Relaxed point defects in Fe6AlGe (P4/mmm)

Each is one defect in a periodic cell, named by the atoms that it adds and removes. Nearby atoms may have rearranged, and its site needn't be the most stable one. Unless it was free, the lattice is the bulk crystal's, which may come from another functional.

One Fe vacancy (Al8Fe47Ge8, net moment 115.8 μB), relaxed in r2SCAN:
63
Lattice="-7.2921 -7.2921 0 7.2921 -7.2921 0 0 7.2921 7.3016" pbc="T T T"
Fe 0 -10.938 0
Al -1.817 -9.109 0
Al 1.817 -9.109 0
Fe -3.646 -7.292 0
Fe 3.646 -7.292 0
Al -5.475 -5.475 0
Al -1.817 -5.475 0
Al 1.817 -5.475 0
Al 5.475 -5.475 0
Fe -3.646 -3.646 0
Fe 0 -3.646 0
Fe 3.646 -3.646 0
Al -1.817 -1.817 0
Al 1.817 -1.817 0
Fe 0 0 0.007
Fe 0 -9.116 1.831
Fe -1.824 -7.292 1.831
Fe 1.824 -7.292 1.831
Fe -3.65 -5.472 1.829
Fe 0 -5.468 1.831
Fe 3.65 -5.472 1.829
Fe -5.472 -3.65 1.829
Fe -1.82 -3.642 1.829
Fe 1.82 -3.642 1.829
Fe 5.472 -3.65 1.829
Fe -3.642 -1.82 1.829
Fe 3.642 -1.82 1.829
Fe 0 -1.8 1.85
Fe -1.8 0 1.85
Fe 1.8 0 1.85
Fe 0 1.8 1.85
Fe 0 -7.292 3.651
Ge -1.824 -5.468 3.651
Ge 1.824 -5.468 3.651
Fe -3.646 -3.646 3.651
Fe 0 -3.625 3.651
Fe 3.646 -3.646 3.651
Ge -5.468 -1.824 3.651
Ge -1.806 -1.806 3.651
Ge 1.806 -1.806 3.651
Ge 5.468 -1.824 3.651
Fe -3.625 0 3.651
Fe 3.625 0 3.651
Ge -1.806 1.806 3.651
Ge 1.806 1.806 3.651
Fe 0 3.625 3.651
Fe 0 -9.116 5.471
Fe -1.824 -7.292 5.471
Fe 1.824 -7.292 5.471
Fe 0 -5.468 5.471
Fe -1.82 -3.642 5.473
Fe 1.82 -3.642 5.473
Fe -3.642 -1.82 5.473
Fe 0 -1.8 5.451
Fe 3.642 -1.82 5.473
Fe -1.8 0 5.451
Fe 1.8 0 5.451
Fe -3.642 1.82 5.473
Fe 0 1.8 5.451
Fe 3.642 1.82 5.473
Fe -1.82 3.642 5.473
Fe 1.82 3.642 5.473
Fe 0 0 7.295

One Al vacancy (Al7Fe48Ge8, net moment 119.3 μB), relaxed in r2SCAN:
63
Lattice="-7.2921 -7.2921 0 7.2921 -7.2921 0 0 7.2921 7.3016" pbc="T T T"
Al -1.817 -12.761 0
Fe 0.029 -10.967 0
Al -5.469 -9.109 0
Al -1.823 -9.115 0
Al 1.823 -9.121 0
Fe -7.263 -7.263 0
Fe -3.675 -7.263 0
Fe 0.003 -7.289 0
Fe 3.643 -7.289 0
Al -1.829 -5.469 0
Al 1.823 -5.469 0
Fe -3.675 -3.675 0
Fe 0.003 -3.649 0
Fe 3.643 -3.649 0
Al -1.823 -1.823 0
Fe 0.032 -12.761 1.787
Fe 1.823 -10.97 1.787
Fe -1.819 -10.943 1.822
Fe -3.651 -9.111 1.822
Fe 0.005 -9.119 1.822
Fe 3.641 -9.119 1.822
Fe -5.469 -7.26 1.787
Fe -1.827 -7.287 1.822
Fe 1.823 -7.289 1.83
Fe 5.473 -7.287 1.822
Fe -3.678 -5.469 1.787
Fe 0.003 -5.469 1.83
Fe 3.643 -5.469 1.83
Fe -1.827 -3.651 1.822
Fe 1.823 -3.649 1.83
Fe 0.005 -1.819 1.822
Fe -3.651 -7.287 3.646
Ge -5.469 -5.469 3.626
Fe -7.287 -3.651 3.646
Fe -3.651 -3.651 3.646
Fe 0.005 0.005 3.646
Fe 0.005 -7.287 3.656
Fe 3.641 -7.287 3.656
Ge -1.823 -5.469 3.651
Ge 1.823 -5.469 3.676
Fe 0.005 -3.651 3.656
Fe 3.641 -3.651 3.656
Ge -5.469 -1.823 3.651
Ge -1.823 -1.823 3.651
Ge 1.823 -1.823 3.651
Ge 5.469 -1.823 3.651
Ge -1.823 1.823 3.651
Fe -1.819 -7.287 5.48
Fe 0.032 -5.469 5.515
Fe -1.819 -3.651 5.48
Fe 1.823 -3.678 5.515
Fe -7.287 -1.819 5.48
Fe -3.651 -1.819 5.48
Fe 0.005 -1.827 5.48
Fe 3.641 -1.827 5.48
Fe -5.469 0.032 5.515
Fe -1.827 0.005 5.48
Fe 1.823 0.003 5.472
Fe -3.678 1.823 5.515
Fe 0.003 1.823 5.472
Fe 3.643 1.823 5.472
Fe -1.827 3.641 5.48
Fe 1.823 3.643 5.472

One Ge vacancy (Al8Fe48Ge7, net moment 119 μB), relaxed in r2SCAN:
63
Lattice="-7.2921 -7.2921 0 7.2921 -7.2921 0 0 7.2921 7.3016" pbc="T T T"
Fe 0.004 -10.942 0.001
Al -1.823 -9.115 0
Al 1.823 -9.115 0
Fe -7.288 -7.288 0.001
Fe -3.65 -7.288 0.001
Al -5.469 -5.469 0.01
Al -1.823 -5.469 0
Al 5.469 -5.469 0
Fe -3.65 -3.65 0.001
Al -1.823 -1.823 0
Al 1.823 -1.823 0
Fe 0.005 -9.12 1.831
Fe -5.469 -7.257 1.85
Fe -1.828 -7.287 1.831
Fe 1.823 -7.293 1.832
Fe -7.257 -5.469 1.85
Fe -3.681 -5.469 1.85
Fe -0.001 -5.469 1.832
Fe 3.647 -5.469 1.832
Fe -5.469 -3.681 1.85
Fe -1.828 -3.651 1.831
Fe 5.474 -3.651 1.831
Fe 1.823 -3.645 1.832
Fe -3.651 -1.828 1.831
Fe 0.005 -1.818 1.831
Fe 3.641 -1.818 1.831
Fe -1.818 0.005 1.831
Fe 0 -7.292 3.651
Ge -1.854 -5.469 3.651
Ge 1.823 -5.469 3.651
Fe -3.695 -3.695 3.651
Fe 0 -3.646 3.651
Fe 3.646 -3.646 3.651
Ge -5.469 -1.854 3.651
Ge -1.823 -1.823 3.651
Ge 1.823 -1.792 3.651
Ge 5.469 -1.823 3.651
Fe -3.646 0 3.651
Fe 0.049 0.049 3.651
Fe 3.597 0.049 3.651
Ge -1.792 1.823 3.651
Fe 0.049 3.597 3.651
Fe -1.828 -7.287 5.471
Fe 1.823 -7.293 5.47
Fe -0.001 -5.469 5.47
Fe 3.647 -5.469 5.47
Fe -1.828 -3.651 5.471
Fe 1.823 -3.645 5.47
Fe -7.287 -1.828 5.471
Fe -3.651 -1.828 5.471
Fe 0.005 -1.818 5.471
Fe 3.641 -1.818 5.471
Fe -1.818 0.005 5.471
Fe 1.823 0.035 5.452
Fe 0.035 1.823 5.452
Fe 3.611 1.823 5.452
Fe -1.818 3.641 5.471
Fe 1.823 3.611 5.452
Fe 0.004 0.004 7.301
Fe 3.642 0.004 7.301
Al 1.823 1.823 7.292
Fe 0.004 3.642 7.301
Fe 3.642 3.642 7.301
